Relaxed structures from a DFT study of the etch step (*N)2(*NH)SnF + HF(g) → (*N)2SnF2···*NH2 (HF adding across the Sn-N back bond (to *NH); Sn in place of the reacting Si atom) on β-Si3N4(0001) with 6.0 NH2 and 6.0 NH per nm²

They can include metastable forms, forms that only their symmetry keeps from distorting, and reference structures, such as a clean host or a free molecule. Many lattices were held, and may come from another functional. Learned potentials proposed many of the starting structures, and made any amorphous part.

A slab (2 F, 44 H, 68 N, 44 Si and 1 Sn atoms), relaxed in r2SCAN+rVV10 with the first 60 atoms held:
159
Lattice="13.1581 0 0 -6.5791 11.3953 0 0 0 25" pbc="T T F"
H 10.907 0.976 6
H 6.859 1.361 6
H 1.971 1.461 6
H 4.328 4.775 6
H 0.28 5.159 6
H 8.55 5.26 6
H -2.251 8.573 6
H 6.859 8.958 6
H 1.971 9.058 6
H 4.546 1.866 6.36
H -0.657 2.727 6.36
H 9.269 3.005 6.359
H -2.033 5.664 6.36
H 5.922 6.525 6.36
H 2.689 6.803 6.359
H 4.546 9.463 6.36
H -0.657 10.323 6.36
H -3.89 10.602 6.359
N 8.772 0 7.197
Si 10.487 0.212 7.197
Si 7.731 1.379 7.197
Si 1.52 2.207 7.197
N -0.203 2.392 7.197
N 4.609 2.426 7.197
N 8.752 2.779 7.197
N 2.193 3.798 7.197
Si 3.908 4.011 7.197
Si 1.152 5.177 7.197
Si 8.099 6.006 7.197
N -1.97 6.225 7.197
N 6.376 6.191 7.197
N 2.173 6.577 7.197
N -4.386 7.597 7.197
Si -2.672 7.809 7.197
Si 7.731 8.975 7.197
Si 1.52 9.804 7.197
N -0.203 9.989 7.197
N 4.609 10.023 7.197
N -4.406 10.375 7.197
N 4.386 0 8.649
N 10.985 1.02 8.649
N 1.97 1.372 8.649
N 6.783 1.406 8.649
Si 5.059 1.591 8.649
Si -1.152 2.42 8.649
Si 9.251 3.586 8.649
N -2.193 3.799 8.649
N 4.406 4.818 8.649
N 0.203 5.205 8.649
N 8.549 5.171 8.649
Si -1.52 5.389 8.649
Si 5.427 6.218 8.649
Si 2.672 7.384 8.649
N 4.386 7.597 8.649
N -2.173 8.617 8.649
N 1.97 8.969 8.649
N 6.782 9.003 8.649
Si 5.059 9.188 8.649
Si -1.152 10.017 8.649
Si -3.908 11.183 8.649
N 8.767 0.012 10.12
Si 10.486 0.207 10.097
Si 7.729 1.397 10.106
Si 1.501 2.207 10.088
N -0.227 2.403 10.117
N 4.615 2.415 10.098
N 8.753 2.8 10.1
Si 3.916 4.003 10.113
Si 1.159 5.195 10.118
Si 8.085 6.004 10.097
N -1.948 6.215 10.096
N 6.363 6.193 10.087
N 2.182 6.598 10.103
N 8.775 7.582 10.123
Si -2.666 7.796 10.099
Si 7.74 8.964 10.095
Si 1.512 9.814 10.101
N -0.212 9.984 10.088
N 4.62 10.02 10.092
N -4.362 10.328 10.065
N 2.192 3.799 10.161
N 1.988 1.278 11.424
Si 5.424 6.224 11.548
N -2.177 8.603 11.549
Si 5.09 9.196 11.549
Si -1.146 9.986 11.549
Si -3.88 11.135 11.51
N 10.967 1.014 11.556
N 6.779 1.429 11.563
Si 5.053 1.571 11.552
Si -1.181 2.414 11.588
Si 9.242 3.621 11.551
N 4.429 4.81 11.565
N 0.231 5.225 11.589
N 8.539 5.194 11.555
Si -1.495 5.398 11.563
Si 2.675 7.437 11.552
N 4.396 7.613 11.636
N 1.966 9.004 11.555
N 6.808 9.025 11.553
N -2.174 11.368 11.638
N -2.199 3.816 11.65
N 4.44 2.427 12.918
N 8.714 2.75 12.929
N -2.025 6.27 12.932
N 6.439 6.253 12.918
N -0.154 9.974 12.928
N 4.591 10.076 12.925
Si 10.442 0.213 13
Si 7.71 1.368 13.024
Si 8.129 6.052 13.003
N 2.173 6.613 12.956
Si -2.675 7.849 13.027
Si 7.714 9.002 13.04
N -4.452 10.401 12.951
N 8.75 0.009 13.148
N -0.325 2.394 13.081
Si 3.957 4.084 13.069
Si 1.155 5.251 13.071
Si 1.535 9.799 13.051
Sn 1.662 2.086 13.218
N -4.379 7.64 13.171
N 2.272 3.986 13.356
H -0.539 3.234 13.627
H -2.41 5.636 13.631
H 2.925 6.588 13.643
H 6.097 6.934 13.598
H 9.313 2.953 13.719
H 4.385 9.466 13.711
H -3.775 10.458 13.711
H -0.58 10.504 13.683
H 4.585 1.902 13.776
N 0.113 5.167 14.446
N 8.658 5.215 14.433
N -2.223 8.721 14.442
N 6.74 8.866 14.449
N 6.747 1.36 14.457
H 11.826 1.378 14.47
N 4.55 4.882 14.462
N 1.947 9.07 14.533
N 10.933 0.889 14.551
H 5.517 5.147 14.566
H -0.57 5.9 14.575
H 8.175 4.356 14.66
H 1.798 8.085 14.677
H -1.246 8.815 14.679
H 6.33 2.215 14.796
H 6.111 9.591 14.767
F 2.199 1.252 14.882
H 10.259 1.511 14.983
H 2.654 9.456 15.147
H 7.088 0.793 15.222
H 7.229 8.478 15.245
H 4.082 4.678 15.333
H 0.595 4.951 15.309
H 8.699 5.812 15.25
H -2.785 8.538 15.262
H 4.419 11.115 15.427
F 4.409 10.227 15.947

A slab (2 F, 44 H, 68 N, 44 Si and 1 Sn atoms), relaxed in r2SCAN+rVV10 with the first 60 atoms held:
159
Lattice="13.1581 0 0 -6.5791 11.3953 0 0 0 25" pbc="T T F"
H 10.907 0.976 6
H 6.859 1.361 6
H 1.971 1.461 6
H 4.328 4.775 6
H 0.28 5.159 6
H 8.55 5.26 6
H -2.251 8.573 6
H 6.859 8.958 6
H 1.971 9.058 6
H 4.546 1.866 6.36
H -0.657 2.727 6.36
H 9.269 3.005 6.359
H -2.033 5.664 6.36
H 5.922 6.525 6.36
H 2.689 6.803 6.359
H 4.546 9.463 6.36
H -0.657 10.323 6.36
H -3.89 10.602 6.359
N 8.772 0 7.197
Si 10.487 0.212 7.197
Si 7.731 1.379 7.197
Si 1.52 2.207 7.197
N -0.203 2.392 7.197
N 4.609 2.426 7.197
N 8.752 2.779 7.197
N 2.193 3.798 7.197
Si 3.908 4.011 7.197
Si 1.152 5.177 7.197
Si 8.099 6.006 7.197
N -1.97 6.225 7.197
N 6.376 6.191 7.197
N 2.173 6.577 7.197
N -4.386 7.597 7.197
Si -2.672 7.809 7.197
Si 7.731 8.975 7.197
Si 1.52 9.804 7.197
N -0.203 9.989 7.197
N 4.609 10.023 7.197
N -4.406 10.375 7.197
N 4.386 0 8.649
N 10.985 1.02 8.649
N 1.97 1.372 8.649
N 6.783 1.406 8.649
Si 5.059 1.591 8.649
Si -1.152 2.42 8.649
Si 9.251 3.586 8.649
N -2.193 3.799 8.649
N 4.406 4.818 8.649
N 0.203 5.205 8.649
N 8.549 5.171 8.649
Si -1.52 5.389 8.649
Si 5.427 6.218 8.649
Si 2.672 7.384 8.649
N 4.386 7.597 8.649
N -2.173 8.617 8.649
N 1.97 8.969 8.649
N 6.782 9.003 8.649
Si 5.059 9.188 8.649
Si -1.152 10.017 8.649
Si -3.908 11.183 8.649
N 8.768 0.013 10.13
Si 10.489 0.207 10.102
Si 7.729 1.401 10.107
Si 1.5 2.205 10.088
N -0.227 2.403 10.116
N 4.612 2.415 10.097
N 8.756 2.799 10.1
Si 3.915 4.003 10.112
Si 1.158 5.193 10.118
Si 8.087 6.002 10.102
N -1.946 6.218 10.094
N 6.364 6.193 10.087
N 2.184 6.594 10.1
N 8.774 7.584 10.127
Si -2.666 7.796 10.099
Si 7.739 8.965 10.094
Si 1.51 9.816 10.096
N -0.213 9.985 10.09
N 4.617 10.019 10.092
N -4.363 10.328 10.064
N 2.191 3.797 10.163
N 1.977 1.272 11.426
Si 5.05 1.57 11.548
Si 5.428 6.221 11.549
Si 2.677 7.429 11.547
N 1.959 8.995 11.55
Si -3.882 11.132 11.51
N 10.981 1.006 11.569
N 6.774 1.426 11.56
Si -1.18 2.421 11.586
Si 9.247 3.621 11.555
N -2.194 3.82 11.637
N 4.429 4.808 11.565
N 0.234 5.23 11.59
N 8.538 5.192 11.56
Si -1.493 5.401 11.561
N 4.396 7.608 11.631
N -2.171 8.602 11.551
N 6.802 9.034 11.552
Si 5.084 9.194 11.55
Si -1.149 9.988 11.552
N -2.177 11.368 11.636
N 4.426 2.419 12.915
N 8.74 2.737 12.916
N 6.439 6.247 12.917
N -2.021 6.268 12.933
N -0.162 9.995 12.943
N 4.545 10.045 12.932
N -4.438 10.386 12.947
Si 10.436 0.21 13.006
Si 7.709 1.386 13.021
Si 8.127 6.034 13.023
N 2.176 6.618 12.958
Si -2.679 7.843 13.024
Si 7.722 8.99 13.026
Si 1.529 9.806 13.022
N -0.323 2.417 13.078
Si 3.961 4.083 13.069
Si 1.155 5.257 13.075
N 8.74 0.009 13.164
Sn 1.663 2.096 13.214
N -4.381 7.632 13.171
N 2.275 3.994 13.361
H -0.538 3.257 13.623
H -2.437 5.632 13.614
H 2.932 6.591 13.641
H 6.082 6.895 13.62
H 4.138 9.4 13.611
H -0.536 10.632 13.644
H -3.741 10.415 13.69
H 4.55 1.885 13.771
H 9.273 2.923 13.76
N 6.713 1.382 14.439
H 11.861 1.411 14.378
N 0.118 5.174 14.447
N 8.681 5.249 14.447
N -2.241 8.73 14.434
N 6.718 8.9 14.426
N 10.951 0.958 14.529
N 4.563 4.872 14.466
N 2.105 9.022 14.452
H 6.274 2.275 14.636
H 5.544 5.076 14.58
H -0.595 5.878 14.57
H 1.779 8.084 14.635
H -1.266 8.895 14.633
H 6.074 9.664 14.572
H 8.449 4.313 14.743
F 2.17 1.253 14.885
H 11.074 0.22 15.22
H 10.084 1.848 15.203
H 8.85 5.845 15.244
H 7.28 1.155 15.251
H 4.104 4.624 15.331
H 0.583 4.943 15.315
H -2.76 8.502 15.271
H 7.224 8.691 15.278
H 2.041 9.6 15.281
F 9.416 2.491 15.699

A slab (2 F, 44 H, 68 N, 44 Si and 1 Sn atoms), relaxed in r2SCAN+rVV10 with the first 60 atoms held:
159
Lattice="13.1581 0 0 -6.5791 11.3953 0 0 0 25" pbc="T T F"
H 10.907 0.976 6
H 6.859 1.361 6
H 1.971 1.461 6
H 4.328 4.775 6
H 0.28 5.159 6
H 8.55 5.26 6
H -2.251 8.573 6
H 6.859 8.958 6
H 1.971 9.058 6
H 4.546 1.866 6.36
H -0.657 2.727 6.36
H 9.269 3.005 6.359
H -2.033 5.664 6.36
H 5.922 6.525 6.36
H 2.689 6.803 6.359
H 4.546 9.463 6.36
H -0.657 10.323 6.36
H -3.89 10.602 6.359
N 8.772 0 7.197
Si 10.487 0.212 7.197
Si 7.731 1.379 7.197
Si 1.52 2.207 7.197
N -0.203 2.392 7.197
N 4.609 2.426 7.197
N 8.752 2.779 7.197
N 2.193 3.798 7.197
Si 3.908 4.011 7.197
Si 1.152 5.177 7.197
Si 8.099 6.006 7.197
N -1.97 6.225 7.197
N 6.376 6.191 7.197
N 2.173 6.577 7.197
N -4.386 7.597 7.197
Si -2.672 7.809 7.197
Si 7.731 8.975 7.197
Si 1.52 9.804 7.197
N -0.203 9.989 7.197
N 4.609 10.023 7.197
N -4.406 10.375 7.197
N 4.386 0 8.649
N 10.985 1.02 8.649
N 1.97 1.372 8.649
N 6.783 1.406 8.649
Si 5.059 1.591 8.649
Si -1.152 2.42 8.649
Si 9.251 3.586 8.649
N -2.193 3.799 8.649
N 4.406 4.818 8.649
N 0.203 5.205 8.649
N 8.549 5.171 8.649
Si -1.52 5.389 8.649
Si 5.427 6.218 8.649
Si 2.672 7.384 8.649
N 4.386 7.597 8.649
N -2.173 8.617 8.649
N 1.97 8.969 8.649
N 6.782 9.003 8.649
Si 5.059 9.188 8.649
Si -1.152 10.017 8.649
Si -3.908 11.183 8.649
N 8.761 0.015 10.121
Si 10.484 0.208 10.105
Si 7.73 1.405 10.107
Si 1.501 2.205 10.089
N -0.225 2.399 10.116
N 4.616 2.416 10.1
N 8.751 2.806 10.101
Si 3.917 4.004 10.113
Si 1.16 5.193 10.112
Si 8.087 5.999 10.105
N -1.944 6.215 10.098
N 6.364 6.19 10.085
N 2.18 6.596 10.1
N 8.778 7.581 10.126
Si -2.664 7.795 10.101
Si 7.743 8.964 10.093
Si 1.509 9.819 10.093
N -0.214 9.982 10.091
N 4.618 10.022 10.087
N -4.358 10.329 10.066
N 2.192 3.799 10.165
N 1.997 1.284 11.426
Si 5.424 6.228 11.542
Si 2.686 7.443 11.537
N 1.962 9.001 11.545
N 6.812 9.029 11.548
Si 5.095 9.204 11.545
Si -3.876 11.137 11.511
N 10.957 1.007 11.562
N 6.781 1.447 11.57
Si 5.053 1.573 11.555
Si -1.184 2.397 11.582
Si 9.244 3.623 11.558
N -2.194 3.808 11.637
N 4.42 4.814 11.568
N 0.233 5.229 11.592
N 8.53 5.191 11.567
Si -1.501 5.387 11.559
N 4.399 7.618 11.62
N -2.169 8.595 11.558
Si -1.143 9.982 11.556
N -2.167 11.366 11.644
N 4.423 2.424 12.92
N 8.759 2.743 12.945
N -2.018 6.257 12.937
N 6.43 6.263 12.906
N 2.193 6.622 12.948
N -0.146 9.984 12.942
N 4.589 10.07 12.917
N -4.443 10.397 12.95
Si 10.47 0.222 13.046
Si 7.729 1.38 13.019
N -0.298 2.374 13.043
Si 1.183 5.259 13.038
Si 8.113 6.045 13.036
Si -2.681 7.834 13.03
Si 7.72 8.997 13.033
Si 1.553 9.812 13.023
Si 3.963 4.088 13.075
N 8.755 0.012 13.16
Sn 1.667 2.084 13.225
N -4.38 7.634 13.175
N 2.269 3.996 13.386
H 9.514 2.738 13.63
H 2.958 6.591 13.621
H 6.061 6.889 13.621
H -0.532 10.612 13.644
H -2.321 5.609 13.661
H 4.303 9.443 13.665
H -3.756 10.436 13.702
H 4.59 1.907 13.779
H -0.77 2.91 13.767
N 6.726 1.375 14.437
N -2.222 8.703 14.442
N 6.726 8.917 14.437
N 2.122 9.035 14.448
H 8.39 4.229 14.502
N 4.575 4.876 14.469
N 8.456 5.238 14.507
N 0.177 5.416 14.503
H -0.307 6.314 14.497
N 10.863 0.921 14.553
H 5.559 5.077 14.577
H -1.252 8.911 14.622
H 6.352 2.267 14.738
H 1.839 8.099 14.686
H 6.17 9.729 14.668
H 11.758 1.323 14.772
H -0.897 4.577 14.83
F 2.19 1.276 14.907
F -1.755 4.009 15.067
H 9.221 5.529 15.097
H 7.146 0.91 15.233
H 10.144 1.217 15.191
H 4.135 4.604 15.338
H 0.802 5.385 15.306
H -2.741 8.502 15.286
H 7.2 8.56 15.257
H 2.273 9.622 15.256

A slab (2 F, 44 H, 68 N, 44 Si and 1 Sn atoms), relaxed in r2SCAN+rVV10 with the first 60 atoms held:
159
Lattice="13.1581 0 0 -6.5791 11.3953 0 0 0 25" pbc="T T F"
H 10.907 0.976 6
H 6.859 1.361 6
H 1.971 1.461 6
H 4.328 4.775 6
H 0.28 5.159 6
H 8.55 5.26 6
H -2.251 8.573 6
H 6.859 8.958 6
H 1.971 9.058 6
H 4.546 1.866 6.36
H -0.657 2.727 6.36
H 9.269 3.005 6.359
H -2.033 5.664 6.36
H 5.922 6.525 6.36
H 2.689 6.803 6.359
H 4.546 9.463 6.36
H -0.657 10.323 6.36
H -3.89 10.602 6.359
N 8.772 0 7.197
Si 10.487 0.212 7.197
Si 7.731 1.379 7.197
Si 1.52 2.207 7.197
N -0.203 2.392 7.197
N 4.609 2.426 7.197
N 8.752 2.779 7.197
N 2.193 3.798 7.197
Si 3.908 4.011 7.197
Si 1.152 5.177 7.197
Si 8.099 6.006 7.197
N -1.97 6.225 7.197
N 6.376 6.191 7.197
N 2.173 6.577 7.197
N -4.386 7.597 7.197
Si -2.672 7.809 7.197
Si 7.731 8.975 7.197
Si 1.52 9.804 7.197
N -0.203 9.989 7.197
N 4.609 10.023 7.197
N -4.406 10.375 7.197
N 4.386 0 8.649
N 10.985 1.02 8.649
N 1.97 1.372 8.649
N 6.783 1.406 8.649
Si 5.059 1.591 8.649
Si -1.152 2.42 8.649
Si 9.251 3.586 8.649
N -2.193 3.799 8.649
N 4.406 4.818 8.649
N 0.203 5.205 8.649
N 8.549 5.171 8.649
Si -1.52 5.389 8.649
Si 5.427 6.218 8.649
Si 2.672 7.384 8.649
N 4.386 7.597 8.649
N -2.173 8.617 8.649
N 1.97 8.969 8.649
N 6.782 9.003 8.649
Si 5.059 9.188 8.649
Si -1.152 10.017 8.649
Si -3.908 11.183 8.649
N 8.769 0.013 10.128
Si 10.489 0.207 10.102
Si 7.729 1.401 10.107
Si 1.5 2.205 10.088
N -0.227 2.403 10.116
N 4.612 2.414 10.097
N 8.756 2.8 10.1
Si 3.915 4.003 10.112
Si 1.158 5.193 10.117
Si 8.087 6.002 10.102
N -1.946 6.218 10.094
N 6.364 6.193 10.087
N 2.183 6.595 10.1
N 8.774 7.584 10.127
Si -2.665 7.797 10.1
Si 7.739 8.965 10.094
Si 1.51 9.816 10.096
N -0.213 9.985 10.09
N 4.617 10.019 10.091
N -4.363 10.328 10.064
N 2.191 3.797 10.163
N 1.978 1.274 11.426
Si 5.051 1.57 11.548
Si 5.428 6.221 11.549
Si 2.677 7.429 11.547
N 1.959 8.995 11.55
Si 5.084 9.194 11.55
Si -3.881 11.133 11.51
N 10.982 1.006 11.568
N 6.775 1.426 11.56
Si -1.18 2.421 11.586
Si 9.247 3.621 11.555
N -2.194 3.821 11.636
N 4.429 4.808 11.566
N 0.234 5.23 11.59
N 8.537 5.192 11.56
Si -1.493 5.401 11.561
N 4.396 7.609 11.631
N -2.172 8.602 11.551
N 6.803 9.035 11.552
Si -1.149 9.989 11.552
N -2.176 11.369 11.636
N 4.428 2.42 12.915
N 8.741 2.737 12.917
N 6.439 6.25 12.918
N -2.022 6.267 12.934
N -0.161 9.995 12.943
N 4.545 10.045 12.932
N -4.44 10.388 12.948
Si 10.437 0.21 13.006
Si 7.709 1.385 13.021
Si 8.126 6.035 13.023
N 2.178 6.617 12.958
Si -2.679 7.843 13.025
Si 7.722 8.991 13.026
Si 1.53 9.806 13.022
N -0.325 2.417 13.079
Si 3.961 4.082 13.069
Si 1.156 5.257 13.074
N 8.741 0.009 13.162
Sn 1.66 2.096 13.215
N -4.382 7.632 13.172
N 2.275 3.993 13.361
H -0.538 3.259 13.622
H -2.443 5.632 13.613
H 2.935 6.589 13.639
H 6.082 6.9 13.619
H 4.138 9.4 13.611
H -0.534 10.634 13.643
H -3.743 10.418 13.692
H 4.54 1.881 13.769
H 9.276 2.922 13.759
N 6.712 1.379 14.437
H 11.857 1.419 14.374
N 0.118 5.173 14.446
N 8.682 5.247 14.445
N -2.24 8.73 14.434
N 6.718 8.901 14.426
N 10.952 0.959 14.529
N 4.563 4.873 14.465
N 2.106 9.023 14.451
H 6.265 2.269 14.631
H 5.544 5.077 14.578
H -0.6 5.873 14.564
H 1.782 8.083 14.635
H -1.263 8.897 14.624
H 6.074 9.666 14.568
H 8.434 4.313 14.739
F 2.165 1.254 14.885
H 11.084 0.221 15.218
H 10.072 1.837 15.215
H 8.837 5.842 15.247
H 7.28 1.159 15.251
H 4.106 4.621 15.331
H 0.585 4.95 15.315
H -2.747 8.487 15.274
H 7.227 8.7 15.278
H 2.042 9.6 15.281
F 9.399 2.464 15.717

A slab (2 F, 44 H, 68 N, 44 Si and 1 Sn atoms), relaxed in r2SCAN+rVV10 with the first 60 atoms held:
159
Lattice="13.1581 0 0 -6.5791 11.3953 0 0 0 25" pbc="T T F"
H 10.907 0.976 6
H 6.859 1.361 6
H 1.971 1.461 6
H 4.328 4.775 6
H 0.28 5.159 6
H 8.55 5.26 6
H -2.251 8.573 6
H 6.859 8.958 6
H 1.971 9.058 6
H 4.546 1.866 6.36
H -0.657 2.727 6.36
H 9.269 3.005 6.359
H -2.033 5.664 6.36
H 5.922 6.525 6.36
H 2.689 6.803 6.359
H 4.546 9.463 6.36
H -0.657 10.323 6.36
H -3.89 10.602 6.359
N 8.772 0 7.197
Si 10.487 0.212 7.197
Si 7.731 1.379 7.197
Si 1.52 2.207 7.197
N -0.203 2.392 7.197
N 4.609 2.426 7.197
N 8.752 2.779 7.197
N 2.193 3.798 7.197
Si 3.908 4.011 7.197
Si 1.152 5.177 7.197
Si 8.099 6.006 7.197
N -1.97 6.225 7.197
N 6.376 6.191 7.197
N 2.173 6.577 7.197
N -4.386 7.597 7.197
Si -2.672 7.809 7.197
Si 7.731 8.975 7.197
Si 1.52 9.804 7.197
N -0.203 9.989 7.197
N 4.609 10.023 7.197
N -4.406 10.375 7.197
N 4.386 0 8.649
N 10.985 1.02 8.649
N 1.97 1.372 8.649
N 6.783 1.406 8.649
Si 5.059 1.591 8.649
Si -1.152 2.42 8.649
Si 9.251 3.586 8.649
N -2.193 3.799 8.649
N 4.406 4.818 8.649
N 0.203 5.205 8.649
N 8.549 5.171 8.649
Si -1.52 5.389 8.649
Si 5.427 6.218 8.649
Si 2.672 7.384 8.649
N 4.386 7.597 8.649
N -2.173 8.617 8.649
N 1.97 8.969 8.649
N 6.782 9.003 8.649
Si 5.059 9.188 8.649
Si -1.152 10.017 8.649
Si -3.908 11.183 8.649
N 8.779 -0.001 10.127
Si 10.496 0.196 10.104
Si 7.739 1.384 10.098
Si 1.512 2.195 10.128
N -0.226 2.41 10.112
N 4.623 2.42 10.09
N 8.75 2.794 10.092
N 2.192 3.79 10.15
Si 3.913 4.002 10.11
Si 1.159 5.179 10.11
Si 8.076 6.009 10.097
N -1.943 6.229 10.089
N 6.356 6.192 10.092
N 2.173 6.59 10.096
N 8.773 7.587 10.127
Si -2.667 7.805 10.101
Si 7.742 8.973 10.097
Si 1.509 9.803 10.101
N -0.213 9.984 10.091
N 4.625 10.014 10.095
N -4.363 10.341 10.073
N 1.943 1.287 11.509
N 6.803 1.409 11.547
Si 5.083 1.596 11.547
Si -1.239 2.446 11.508
Si 9.21 3.626 11.543
Si -1.501 5.409 11.549
Si -3.879 11.158 11.52
N 4.408 0 11.635
N 10.99 1 11.577
N 10.922 3.839 11.596
N 4.39 4.82 11.56
N 0.222 5.182 11.581
N 8.507 5.192 11.558
Si 5.409 6.211 11.554
Si 2.672 7.404 11.552
N 4.389 7.606 11.634
N -2.176 8.611 11.554
N 1.954 8.974 11.554
N 6.809 9.028 11.556
Si 5.091 9.184 11.551
Si -1.153 10.004 11.554
N 4.616 2.494 12.909
N 8.742 2.729 12.922
N -2.034 6.265 12.924
N 6.419 6.251 12.93
N 2.189 6.534 12.941
N -0.158 9.995 12.94
N 4.582 10.046 12.931
Si 10.451 0.187 13.032
Si 7.714 1.363 13.016
Si 3.917 4.043 13.05
Si 8.107 6.046 13.013
Si -2.682 7.847 13.026
Si 7.724 9.002 13.035
Si 1.533 9.794 13.022
N -4.429 10.391 12.954
N -0.402 2.531 13.055
Si 1.18 5.165 13.051
N -4.387 7.631 13.179
N 2.174 11.392 13.161
N 2.224 3.834 13.338
Sn 1.608 1.866 13.444
H -0.445 3.484 13.454
H -2.45 5.631 13.607
H 2.953 6.497 13.619
H 6.061 6.914 13.619
H 4.238 9.41 13.649
H -0.521 10.651 13.632
H 4.35 1.87 13.674
H -1.025 2.02 13.713
H 9.412 2.846 13.675
H -3.742 10.442 13.706
N 6.751 1.304 14.439
N 4.415 4.943 14.438
N 0.101 5.11 14.402
N 8.658 5.193 14.421
N -2.231 8.717 14.436
N 6.733 8.923 14.447
N 2.107 8.984 14.429
N 10.948 0.966 14.495
H -0.58 5.85 14.505
F 3.082 1.217 14.619
H 8.228 4.294 14.594
H 5.397 5.132 14.574
H 1.804 8.036 14.599
H -1.259 8.914 14.618
H 6.189 9.755 14.636
H 6.093 2.037 14.655
H 11.827 0.709 14.94
F 0.575 0.919 14.866
H 10.236 1.185 15.176
H 7.175 0.913 15.267
H 3.965 4.643 15.294
H 0.533 4.858 15.281
H 8.649 5.756 15.263
H -2.751 8.523 15.279
H 7.275 8.691 15.272
H 2.122 9.534 15.277

A slab (2 F, 44 H, 68 N, 44 Si and 1 Sn atoms), relaxed in r2SCAN+rVV10 with the first 60 atoms held:
159
Lattice="13.1581 0 0 -6.5791 11.3953 0 0 0 25" pbc="T T F"
H 10.907 0.976 6
H 6.859 1.361 6
H 1.971 1.461 6
H 4.328 4.775 6
H 0.28 5.159 6
H 8.55 5.26 6
H -2.251 8.573 6
H 6.859 8.958 6
H 1.971 9.058 6
H 4.546 1.866 6.36
H -0.657 2.727 6.36
H 9.269 3.005 6.359
H -2.033 5.664 6.36
H 5.922 6.525 6.36
H 2.689 6.803 6.359
H 4.546 9.463 6.36
H -0.657 10.323 6.36
H -3.89 10.602 6.359
N 8.772 0 7.197
Si 10.487 0.212 7.197
Si 7.731 1.379 7.197
Si 1.52 2.207 7.197
N -0.203 2.392 7.197
N 4.609 2.426 7.197
N 8.752 2.779 7.197
N 2.193 3.798 7.197
Si 3.908 4.011 7.197
Si 1.152 5.177 7.197
Si 8.099 6.006 7.197
N -1.97 6.225 7.197
N 6.376 6.191 7.197
N 2.173 6.577 7.197
N -4.386 7.597 7.197
Si -2.672 7.809 7.197
Si 7.731 8.975 7.197
Si 1.52 9.804 7.197
N -0.203 9.989 7.197
N 4.609 10.023 7.197
N -4.406 10.375 7.197
N 4.386 0 8.649
N 10.985 1.02 8.649
N 1.97 1.372 8.649
N 6.783 1.406 8.649
Si 5.059 1.591 8.649
Si -1.152 2.42 8.649
Si 9.251 3.586 8.649
N -2.193 3.799 8.649
N 4.406 4.818 8.649
N 0.203 5.205 8.649
N 8.549 5.171 8.649
Si -1.52 5.389 8.649
Si 5.427 6.218 8.649
Si 2.672 7.384 8.649
N 4.386 7.597 8.649
N -2.173 8.617 8.649
N 1.97 8.969 8.649
N 6.782 9.003 8.649
Si 5.059 9.188 8.649
Si -1.152 10.017 8.649
Si -3.908 11.183 8.649
N 8.769 0.014 10.129
Si 10.489 0.207 10.102
Si 7.729 1.401 10.107
Si 1.5 2.205 10.088
N -0.227 2.403 10.116
N 4.612 2.415 10.097
N 8.756 2.799 10.1
Si 3.915 4.003 10.112
Si 1.158 5.193 10.118
Si 8.087 6.002 10.102
N -1.946 6.218 10.094
N 6.364 6.193 10.087
N 2.183 6.595 10.1
N 8.775 7.584 10.126
Si -2.665 7.796 10.1
Si 7.739 8.965 10.094
Si 1.51 9.816 10.096
N -0.212 9.985 10.09
N 4.617 10.019 10.091
N -4.363 10.328 10.064
N 2.191 3.797 10.163
N 1.978 1.273 11.425
Si 5.05 1.57 11.548
Si 5.428 6.22 11.549
Si 2.676 7.43 11.547
N 1.959 8.996 11.549
Si 5.084 9.194 11.55
Si -3.882 11.133 11.51
N 10.982 1.006 11.568
N 6.774 1.425 11.56
Si -1.18 2.421 11.586
Si 9.247 3.621 11.556
N -2.194 3.82 11.637
N 4.429 4.808 11.566
N 0.234 5.23 11.59
N 8.538 5.192 11.56
Si -1.493 5.401 11.562
N 4.395 7.608 11.631
N -2.171 8.602 11.551
N 6.802 9.034 11.552
Si -1.148 9.988 11.552
N -2.176 11.368 11.636
N 4.425 2.419 12.915
N 8.739 2.737 12.916
N 6.439 6.247 12.918
N -2.021 6.268 12.934
N -0.161 9.993 12.943
N 4.545 10.045 12.932
N -4.441 10.388 12.947
Si 10.437 0.21 13.005
Si 7.708 1.386 13.021
Si 8.127 6.035 13.023
N 2.174 6.619 12.958
Si -2.679 7.843 13.024
Si 7.722 8.991 13.026
Si 1.53 9.806 13.022
N -0.323 2.415 13.079
Si 3.961 4.083 13.07
Si 1.155 5.257 13.075
N 8.741 0.009 13.164
Sn 1.664 2.096 13.214
N -4.382 7.633 13.171
N 2.275 3.995 13.361
H -0.537 3.256 13.623
H -2.442 5.633 13.613
H 2.929 6.594 13.642
H 6.082 6.896 13.62
H 4.138 9.4 13.611
H -0.535 10.63 13.645
H -3.746 10.419 13.692
H 4.544 1.883 13.77
H 9.269 2.923 13.762
N 6.712 1.38 14.438
H 11.864 1.413 14.367
N 0.117 5.173 14.447
N 8.684 5.251 14.447
N -2.241 8.73 14.434
N 6.717 8.899 14.426
N 10.956 0.959 14.527
N 4.564 4.871 14.466
N 2.106 9.023 14.452
H 6.271 2.273 14.635
H 5.546 5.075 14.579
H -0.6 5.872 14.568
H 1.778 8.085 14.637
H -1.266 8.894 14.632
H 6.073 9.664 14.57
H 8.455 4.314 14.744
F 2.171 1.254 14.884
H 11.083 0.224 15.219
H 10.093 1.848 15.194
H 8.845 5.849 15.245
H 7.278 1.154 15.251
H 4.107 4.622 15.332
H 0.581 4.943 15.316
H -2.759 8.5 15.271
H 7.224 8.693 15.278
H 2.042 9.602 15.281
F 9.423 2.498 15.686
